Relaxed structures: Fm-3m K2PtCl6(100) on I-42d CuInSe2(110)

3 cells of K2PtCl6(100) on 3 of CuInSe2(110), with [011] along [1-11]; the film is strained by +4.0% and −2.1% in the plane and −0.7% along its normal. The learned potential PET-MAD placed the film on the substrate, for up to three pairs of terminations. DFT then relaxed up to 6 Å on each side of the interface, with the rest of the substrate held and the rest of the film rigid, and the same atoms of each slab alone.

The interface (72 Cl, 33 Cu, 33 In, 24 K, 12 Pt and 66 Se atoms), relaxed in r2SCAN+rVV10:
240
Lattice="7.1032 0 0 -0.067 20.0671 0 0 0 56" pbc="T T F"
Se 2.552 0.927 7.073
Se 0.162 7.616 7.073
Se 4.876 14.305 7.073
Se 4.715 4.078 7.24
Se 2.325 10.767 7.24
Se 7.038 17.456 7.24
In 5.195 6.515 7.944
In 2.805 13.204 7.944
In 0.415 19.893 7.944
Cu 2.667 3.074 7.961
Cu 0.277 9.763 7.961
Cu 4.99 16.452 7.961
Cu 3.309 0.126 9.182
Cu 0.919 6.815 9.182
Cu 5.632 13.504 9.182
Se 1.193 4.343 9.285
Se 5.906 11.032 9.285
Se 3.516 17.721 9.285
In 5.916 3.265 9.387
In 3.526 9.954 9.387
In 1.136 16.643 9.387
Se 5.732 0.689 9.517
Se 3.342 7.378 9.517
Se 0.952 14.067 9.517
Se 2.285 0.762 11.286
Se 6.998 7.451 11.286
Se 4.608 14.14 11.286
In 2.359 3.377 11.409
Cu 4.705 6.684 11.393
In -0.031 10.066 11.409
Cu 2.314 13.372 11.393
In 4.682 16.756 11.409
Cu 7.028 20.061 11.393
Se 4.801 4.273 11.543
Se 2.411 10.962 11.543
Se 0.021 17.651 11.543
Se 5.988 0.937 13.334
Se 3.598 7.626 13.334
Se 1.207 14.315 13.334
In 3.552 0 13.457
Cu 5.908 3.345 13.457
In 1.161 6.689 13.457
Cu 3.518 10.034 13.457
In 5.875 13.378 13.457
Cu 1.128 16.723 13.457
Se 1.099 4.08 13.581
Se 5.812 10.769 13.581
Se 3.422 17.458 13.581
Se 4.65 4.08 15.38
Se 2.26 10.769 15.38
Se 6.973 17.458 15.38
In 0 0 15.503
Cu 2.357 3.345 15.503
In 4.713 6.689 15.503
Cu -0.034 10.034 15.503
In 2.323 13.378 15.503
Cu 4.68 16.723 15.503
Se 2.436 0.937 15.627
Se 0.046 7.626 15.627
Se 4.759 14.315 15.627
Se 1.241 4.282 17.425
Se 5.954 10.971 17.425
Se 3.564 17.66 17.425
Cu 3.552 0 17.549
In 5.908 3.345 17.549
Cu 1.161 6.689 17.549
In 3.518 10.034 17.549
Cu 5.875 13.378 17.549
In 1.128 16.723 17.549
Se 5.845 0.735 17.672
Se 3.455 7.424 17.672
Se 1.065 14.113 17.672
Se 2.294 0.735 19.471
Se 7.007 7.424 19.471
Se 4.617 14.113 19.471
Cu 0 0 19.595
In 2.357 3.345 19.595
Cu 4.713 6.689 19.595
In -0.034 10.034 19.595
Cu 2.323 13.378 19.595
In 4.68 16.723 19.595
Se 4.793 4.282 19.718
Se 2.403 10.971 19.718
Se 0.012 17.66 19.718
Se 5.988 0.937 21.517
Se 3.598 7.626 21.517
Se 1.207 14.315 21.517
In 3.552 0 21.64
Cu 5.908 3.345 21.64
In 1.161 6.689 21.64
Cu 3.518 10.034 21.64
In 5.875 13.378 21.64
Cu 1.128 16.723 21.64
Se 1.099 4.08 21.764
Se 5.812 10.769 21.764
Se 3.422 17.458 21.764
Se 7.026 17.483 23.542
Se 4.612 4.071 23.561
Se 2.271 10.74 23.557
In 7.099 0.023 23.711
Cu 2.304 3.351 23.739
In 4.67 6.681 23.708
Cu -0.022 9.984 23.667
In 2.326 13.341 23.654
Cu 4.738 16.75 23.652
Se 2.446 0.932 23.843
Se 0.018 7.586 23.828
Se 4.738 14.34 23.755
Se 1.13 4.336 25.612
Se 5.984 10.951 25.578
In 1.3 16.712 25.645
Se 3.701 17.699 25.588
In 3.545 10.042 25.746
Cu 5.747 13.336 25.675
Se 0.977 14.11 25.736
In 5.803 3.389 25.799
Se 3.316 7.435 25.828
Cu 3.387 0.021 25.905
Se 5.793 0.751 25.878
Cu 0.926 6.754 25.941
Cu 2.67 13.138 27.011
Cu 0.43 19.833 27.047
Cu 4.997 6.541 27.209
In 5.069 16.49 27.494
In 2.359 3.137 27.565
In 0.074 9.964 27.692
Se 4.72 13.993 27.687
Se 0.278 17.587 27.82
Se 4.638 4.305 27.942
Se 2.478 10.948 27.924
Se 2.434 0.654 27.986
Se 6.998 7.442 27.969
Cl 0.582 3.992 29.354
Cl 4.043 17.898 29.411
Cl 6.183 11.45 29.63
K 5.688 0.705 29.656
K 2.196 7.127 30.259
K 3.092 13.583 30.414
Cl 5.845 15.358 30.726
Cl 6.978 18.44 31.155
Cl 1.488 9.824 31.449
Pt 4.96 17.347 31.519
Cl 5.237 2.994 31.571
Cl 1.105 1.642 31.691
Pt 0.295 3.834 31.72
Cl 6.58 6.019 31.697
Cl 5.321 8.947 31.7
Cl 2.471 4.652 31.919
Pt 6.575 10.895 31.925
Cl 2.909 16.27 31.923
Cl 0.72 12.851 32.208
Cl 4.073 19.381 32.238
Cl 4.653 12.074 32.51
Cl 5.736 16.908 33.674
Cl -0.003 3.783 34.032
K 6.445 0.547 34.212
Cl 6.846 10.439 34.21
Cl 2.821 0.739 34.618
Cl 2.88 7.349 34.573
K 6.462 7.284 34.614
K 2.867 10.652 34.598
Cl 2.844 14.087 34.608
K 6.298 13.913 34.698
K 2.809 17.465 34.725
K 3.043 3.958 34.784
Pt 2.895 0.68 36.931
Cl 1.224 2.307 36.931
Cl 4.559 2.314 36.928
Cl 1.213 5.731 36.932
Cl 4.541 5.74 36.934
Pt 2.873 7.369 36.931
Cl 1.202 8.996 36.931
Cl 4.536 9.004 36.928
Cl 1.191 12.42 36.932
Cl 4.518 12.429 36.934
Pt 2.85 14.058 36.931
Cl 1.18 15.685 36.931
Cl 4.514 15.693 36.928
Cl 1.169 19.109 36.932
Cl 4.496 19.118 36.934
Cl 2.895 0.681 39.258
K 6.447 0.679 39.312
K 2.884 4.023 39.347
Cl 2.873 7.37 39.258
K 6.425 7.368 39.312
K 2.862 10.712 39.347
Cl 2.85 14.059 39.258
K 6.402 14.057 39.312
K 2.84 17.401 39.347
Cl 6.435 4.022 39.401
Cl 6.413 10.711 39.401
Cl 6.391 17.4 39.401
Cl 1 2.395 41.731
Cl 4.776 2.386 41.728
Pt 6.436 4.024 41.728
Cl 0.996 5.659 41.724
Cl 4.765 5.651 41.727
Cl 0.978 9.084 41.731
Cl 4.754 9.075 41.728
Pt 6.413 10.713 41.728
Cl 0.973 12.348 41.724
Cl 4.742 12.34 41.727
Cl 0.956 15.773 41.731
Cl 4.731 15.764 41.728
Pt 6.391 17.402 41.728
Cl 0.951 19.037 41.724
Cl 4.72 19.029 41.727
K 2.885 4.02 44.055
Cl 6.431 4.024 44.06
K 2.863 10.709 44.055
Cl 6.408 10.713 44.06
K 2.84 17.398 44.055
Cl 6.386 17.402 44.06
Cl 2.909 0.675 44.229
K 6.449 0.677 44.193
Cl 2.886 7.364 44.229
K 6.426 7.366 44.193
Cl 2.864 14.053 44.229
K 6.404 14.055 44.193
Cl 1.21 2.286 46.513
Cl 4.555 2.318 46.523
Cl 1.216 5.726 46.505
Cl 4.558 5.749 46.527
Cl 1.188 8.975 46.513
Cl 4.533 9.007 46.523
Cl 1.194 12.415 46.505
Cl 4.535 12.438 46.527
Cl 1.165 15.664 46.513
Cl 4.51 15.696 46.523
Cl 1.171 19.105 46.505
Cl 4.513 19.127 46.527
Pt 2.897 0.676 46.551
Pt 2.875 7.365 46.551
Pt 2.852 14.055 46.551
K 2.871 4.023 48.478
K 2.849 10.712 48.478
K 2.826 17.401 48.478
Cl 2.884 0.677 48.907
Cl 2.861 7.366 48.907
Cl 2.839 14.055 48.907

The strained slab of Fm-3m K2PtCl6(100) alone (72 Cl, 24 K and 12 Pt atoms), relaxed in r2SCAN+rVV10:
108
Lattice="7.1032 0 0 -0.067 20.0671 0 0 0 33.6" pbc="T T F"
Cl 6.443 4.001 7.238
Cl 6.42 10.69 7.238
Cl 6.398 17.379 7.238
K 6.454 0.658 7.665
K 6.432 7.347 7.665
K 6.41 14.036 7.665
Cl 1.024 2.384 9.617
Cl 4.793 2.366 9.629
Pt 6.451 4.002 9.583
Cl 1.006 5.637 9.617
Cl 4.775 5.619 9.627
Cl 1.001 9.073 9.617
Cl 4.771 9.056 9.629
Pt 6.429 10.691 9.583
Cl 0.984 12.326 9.617
Cl 4.753 12.308 9.627
Cl 4.748 15.744 9.629
Cl 0.979 15.762 9.617
Pt 6.407 17.38 9.583
Cl 0.962 19.015 9.617
Cl 4.731 18.997 9.627
K 2.899 4.003 11.927
Cl 6.459 4.003 11.906
K 2.877 10.692 11.927
Cl 6.436 10.692 11.906
K 2.854 17.381 11.927
Cl 6.414 17.381 11.906
Cl 2.909 0.658 12.077
K 6.464 0.657 12.072
Cl 2.886 7.347 12.077
K 6.441 7.346 12.072
Cl 2.864 14.036 12.077
K 6.419 14.035 12.072
Pt 2.91 0.661 14.402
Cl 1.239 2.288 14.402
Cl 4.574 2.295 14.399
Cl 1.228 5.712 14.402
Cl 4.556 5.721 14.405
Pt 2.888 7.35 14.402
Cl 1.217 8.977 14.402
Cl 4.551 8.985 14.399
Cl 1.206 12.401 14.402
Cl 4.534 12.41 14.405
Pt 2.865 14.039 14.402
Cl 1.195 15.666 14.402
Cl 4.529 15.674 14.399
Cl 1.184 19.09 14.402
Cl 4.511 19.099 14.405
Cl 2.91 0.662 16.729
Cl 2.888 7.351 16.729
Cl 2.865 14.04 16.729
K 6.462 0.66 16.783
K 2.9 4.004 16.818
K 6.44 7.349 16.783
K 2.877 10.693 16.818
K 6.417 14.038 16.783
K 2.855 17.382 16.818
Cl 6.45 4.003 16.872
Cl 6.428 10.692 16.872
Cl 6.406 17.381 16.872
Cl 1.016 2.376 19.202
Cl 4.791 2.367 19.199
Pt 6.45 4.005 19.199
Cl 1.011 5.64 19.195
Cl 4.78 5.632 19.198
Cl 0.993 9.065 19.202
Cl 4.769 9.056 19.199
Pt 6.428 10.694 19.199
Cl 0.988 12.329 19.195
Cl 4.757 12.321 19.198
Cl 4.747 15.745 19.199
Cl 0.971 15.754 19.202
Pt 6.406 17.383 19.199
Cl 0.966 19.018 19.195
Cl 4.735 19.01 19.198
K 2.9 4.001 21.526
Cl 6.446 4.005 21.531
K 2.878 10.69 21.526
Cl 6.423 10.694 21.531
K 2.855 17.379 21.526
Cl 6.401 17.383 21.531
Cl 2.924 0.656 21.7
K 6.464 0.658 21.664
Cl 2.901 7.345 21.7
K 6.441 7.347 21.664
Cl 2.879 14.034 21.7
K 6.419 14.036 21.664
Pt 2.912 0.657 24.021
Cl 1.225 2.267 23.984
Cl 4.57 2.299 23.993
Cl 1.231 5.707 23.976
Cl 4.573 5.73 23.998
Pt 2.89 7.346 24.021
Cl 1.203 8.956 23.984
Cl 4.548 8.988 23.993
Cl 1.209 12.396 23.976
Cl 4.55 12.419 23.998
Pt 2.867 14.036 24.021
Cl 1.18 15.645 23.984
Cl 4.525 15.677 23.993
Cl 1.186 19.085 23.976
Cl 4.528 19.108 23.998
K 2.886 4.004 25.949
K 2.864 10.693 25.949
K 2.841 17.382 25.949
Cl 2.899 0.658 26.378
Cl 2.876 7.347 26.378
Cl 2.854 14.036 26.378
